Relaxed structures from a DFT study of TaN (P-6m2); WC-type structure, in compression along [10-10]

They can include metastable forms, forms that only their symmetry keeps from distorting, and reference structures, such as a clean host or a free molecule. Many lattices were held, and may come from another functional.

The crystal (TaN), relaxed in r2SCAN with its compressive strain held at 0.8% and its other strains free:
{"group": "Amm2", "cell": {"a": 2.888, "b": 2.943, "c": 5.044}, "sites": [["N", "2b", 0.5, 0, 0.6665], ["Ta", "2a", 0, 0, 0.0001]]}

The crystal (TaN), relaxed in r2SCAN with its compressive strain held at 2% and its other strains free:
{"group": "Amm2", "cell": {"a": 2.892, "b": 2.954, "c": 4.983}, "sites": [["N", "2b", 0.5, 0, 0.6664], ["Ta", "2a", 0, 0, 0.0003]]}

The crystal (TaN), relaxed in r2SCAN with its compressive strain held at 4% and its other strains free:
{"group": "Amm2", "cell": {"a": 2.9, "b": 2.971, "c": 4.882}, "sites": [["N", "2b", 0.5, 0, 0.6659], ["Ta", "2a", 0, 0, 0.0007]]}

The crystal (TaN), relaxed in r2SCAN with its compressive strain held at 6% and its other strains free:
{"group": "Amm2", "cell": {"a": 2.908, "b": 2.992, "c": 4.78}, "sites": [["N", "2b", 0.5, 0, 0.6652], ["Ta", "2a", 0, 0, 0.0015]]}

The crystal (TaN), relaxed in r2SCAN with its compressive strain held at 8% and its other strains free:
{"group": "Amm2", "cell": {"a": 2.915, "b": 3.015, "c": 4.678}, "sites": [["N", "2b", 0.5, 0, 0.6642], ["Ta", "2a", 0, 0, 0.0025]]}

The crystal (TaN), relaxed in r2SCAN with its compressive strain held at 10% and its other strains free:
{"group": "Amm2", "cell": {"a": 2.921, "b": 3.045, "c": 4.577}, "sites": [["N", "2b", 0.5, 0, 0.337], ["Ta", "2a", 0, 0, 0.9963]]}

The crystal (TaN), relaxed in r2SCAN with its compressive strain held at 12% and its other strains free:
{"group": "Amm2", "cell": {"a": 2.926, "b": 3.081, "c": 4.475}, "sites": [["N", "2b", 0.5, 0, 0.3386], ["Ta", "2a", 0, 0, 0.9947]]}

The crystal (TaN), relaxed in r2SCAN with its compressive strain held at 14% and its other strains free:
{"group": "Amm2", "cell": {"a": 2.928, "b": 3.13, "c": 4.373}, "sites": [["N", "2b", 0.5, 0, 0.6591], ["Ta", "2a", 0, 0, 0.0076]]}

The crystal (TaN), relaxed in r2SCAN with its compressive strain held at 18% and its other strains free:
{"group": "Amm2", "cell": {"a": 2.903, "b": 3.294, "c": 4.17}, "sites": [["N", "2b", 0.5, 0, 0.65], ["Ta", "2a", 0, 0, 0.0166]]}

The crystal (TaN), relaxed in r2SCAN with its compressive strain held at 16% and its other strains free:
{"group": "Amm2", "cell": {"a": 2.925, "b": 3.191, "c": 4.271}, "sites": [["N", "2b", 0.5, 0, 0.6559], ["Ta", "2a", 0, 0, 0.0108]]}

The crystal (TaN), relaxed in r2SCAN with its compressive strain held at 20% and its other strains free:
{"group": "Amm2", "cell": {"a": 2.748, "b": 3.719, "c": 4.068}, "sites": [["N", "2b", 0.5, 0, 0.3929], ["Ta", "2a", 0, 0, 0.9404]]}

The crystal (TaN), relaxed in r2SCAN with its compressive strain held at 16.6% and its other strains free:
{"group": "Amm2", "cell": {"a": 2.921, "b": 3.216, "c": 4.241}, "sites": [["N", "2b", 0.5, 0, 0.3455], ["Ta", "2a", 0, 0, 0.9878]]}

The crystal (TaN), relaxed in PBEsol with its compressive strain held at 0.8% and its other strains free:
{"group": "Amm2", "cell": {"a": 2.875, "b": 2.932, "c": 5.026}, "sites": [["N", "2b", 0.5, 0, 0.6665], ["Ta", "2a", 0, 0, 0.0002]]}

The crystal (TaN), relaxed in PBEsol with its compressive strain held at 2% and its other strains free:
{"group": "Amm2", "cell": {"a": 2.88, "b": 2.943, "c": 4.965}, "sites": [["N", "2b", 0.5, 0, 0.6662], ["Ta", "2a", 0, 0, 0.0004]]}

The crystal (TaN), relaxed in PBEsol with its compressive strain held at 4% and its other strains free:
{"group": "Amm2", "cell": {"a": 2.888, "b": 2.961, "c": 4.864}, "sites": [["N", "2b", 0.5, 0, 0.6656], ["Ta", "2a", 0, 0, 0.001]]}

The crystal (TaN), relaxed in PBEsol with its compressive strain held at 6% and its other strains free:
{"group": "Amm2", "cell": {"a": 2.895, "b": 2.983, "c": 4.762}, "sites": [["N", "2b", 0.5, 0, 0.6646], ["Ta", "2a", 0, 0, 0.002]]}

The crystal (TaN), relaxed in PBEsol with its compressive strain held at 8% and its other strains free:
{"group": "Amm2", "cell": {"a": 2.901, "b": 3.008, "c": 4.661}, "sites": [["N", "2b", 0.5, 0, 0.6634], ["Ta", "2a", 0, 0, 0.0033]]}

The crystal (TaN), relaxed in PBEsol with its compressive strain held at 10% and its other strains free:
{"group": "Amm2", "cell": {"a": 2.908, "b": 3.036, "c": 4.56}, "sites": [["N", "2b", 0.5, 0, 0.6621], ["Ta", "2a", 0, 0, 0.0046]]}

The crystal (TaN), relaxed in PBEsol with its compressive strain held at 12% and its other strains free:
{"group": "Amm2", "cell": {"a": 2.911, "b": 3.078, "c": 4.458}, "sites": [["N", "2b", 0.5, 0, 0.3399], ["Ta", "2a", 0, 0, 0.9934]]}

The crystal (TaN), relaxed in PBEsol with its compressive strain held at 14% and its other strains free:
{"group": "Amm2", "cell": {"a": 2.912, "b": 3.123, "c": 4.357}, "sites": [["N", "2b", 0.5, 0, 0.6579], ["Ta", "2a", 0, 0, 0.0087]]}

The crystal (TaN), relaxed in PBEsol with its compressive strain held at 18% and its other strains free:
{"group": "Amm2", "cell": {"a": 2.869, "b": 3.322, "c": 4.154}, "sites": [["N", "2b", 0.5, 0, 0.6461], ["Ta", "2a", 0, 0, 0.0206]]}

The crystal (TaN), relaxed in PBEsol with its compressive strain held at 17.5% and its other strains free:
{"group": "Amm2", "cell": {"a": 2.89, "b": 3.267, "c": 4.18}, "sites": [["N", "2b", 0.5, 0, 0.6498], ["Ta", "2a", 0, 0, 0.0168]]}

The crystal (TaN), relaxed in PBEsol with its compressive strain held at 17% and its other strains free:
{"group": "Amm2", "cell": {"a": 2.895, "b": 3.241, "c": 4.205}, "sites": [["N", "2b", 0.5, 0, 0.6513], ["Ta", "2a", 0, 0, 0.0154]]}

The crystal (TaN), relaxed in PBEsol with its compressive strain held at 16% and its other strains free:
{"group": "Amm2", "cell": {"a": 2.905, "b": 3.193, "c": 4.256}, "sites": [["N", "2b", 0.5, 0, 0.654], ["Ta", "2a", 0, 0, 0.0127]]}

The crystal (TaN), relaxed in PBEsol with its compressive strain held at 16.56% and its other strains free:
{"group": "Amm2", "cell": {"a": 2.9, "b": 3.218, "c": 4.227}, "sites": [["N", "2b", 0.5, 0, 0.6525], ["Ta", "2a", 0, 0, 0.0142]]}

The crystal (TaN), relaxed in RPBE with its compressive strain held at 0.8% and its other strains free:
{"group": "Amm2", "cell": {"a": 2.916, "b": 2.971, "c": 5.093}, "sites": [["N", "2b", 0.5, 0, 0.6666], ["Ta", "2a", 0, 0, 0.0001]]}

The crystal (TaN), relaxed in RPBE with its compressive strain held at 2% and its other strains free:
{"group": "Amm2", "cell": {"a": 2.92, "b": 2.982, "c": 5.031}, "sites": [["N", "2b", 0.5, 0, 0.6664], ["Ta", "2a", 0, 0, 0.0003]]}

The crystal (TaN), relaxed in RPBE with its compressive strain held at 4% and its other strains free:
{"group": "Amm2", "cell": {"a": 2.928, "b": 3.0, "c": 4.928}, "sites": [["N", "2b", 0.5, 0, 0.666], ["Ta", "2a", 0, 0, 0.0007]]}

The crystal (TaN), relaxed in RPBE with its compressive strain held at 6% and its other strains free:
{"group": "Amm2", "cell": {"a": 2.936, "b": 3.021, "c": 4.826}, "sites": [["N", "2b", 0.5, 0, 0.6652], ["Ta", "2a", 0, 0, 0.0015]]}

The crystal (TaN), relaxed in RPBE with its compressive strain held at 8% and its other strains free:
{"group": "Amm2", "cell": {"a": 2.943, "b": 3.045, "c": 4.723}, "sites": [["N", "2b", 0.5, 0, 0.6642], ["Ta", "2a", 0, 0, 0.0025]]}

The crystal (TaN), relaxed in RPBE with its compressive strain held at 10% and its other strains free:
{"group": "Amm2", "cell": {"a": 2.949, "b": 3.075, "c": 4.62}, "sites": [["N", "2b", 0.5, 0, 0.663], ["Ta", "2a", 0, 0, 0.0037]]}

The crystal (TaN), relaxed in RPBE with its compressive strain held at 12% and its other strains free:
{"group": "Amm2", "cell": {"a": 2.954, "b": 3.114, "c": 4.518}, "sites": [["N", "2b", 0.5, 0, 0.6613], ["Ta", "2a", 0, 0, 0.0054]]}

The crystal (TaN), relaxed in RPBE with its compressive strain held at 14% and its other strains free:
{"group": "Amm2", "cell": {"a": 2.955, "b": 3.163, "c": 4.415}, "sites": [["N", "2b", 0.5, 0, 0.3409], ["Ta", "2a", 0, 0, 0.9925]]}

The crystal (TaN), relaxed in RPBE with its compressive strain held at 18% and its other strains free:
{"group": "Amm2", "cell": {"a": 2.931, "b": 3.334, "c": 4.21}, "sites": [["N", "2b", 0.5, 0, 0.6501], ["Ta", "2a", 0, 0, 0.0166]]}

The crystal (TaN), relaxed in RPBE with its compressive strain held at 16% and its other strains free:
{"group": "Amm2", "cell": {"a": 2.953, "b": 3.227, "c": 4.312}, "sites": [["N", "2b", 0.5, 0, 0.6559], ["Ta", "2a", 0, 0, 0.0108]]}

The crystal (TaN), relaxed in RPBE with its compressive strain held at 16.6% and its other strains free:
{"group": "Amm2", "cell": {"a": 2.949, "b": 3.252, "c": 4.282}, "sites": [["N", "2b", 0.5, 0, 0.6545], ["Ta", "2a", 0, 0, 0.0122]]}
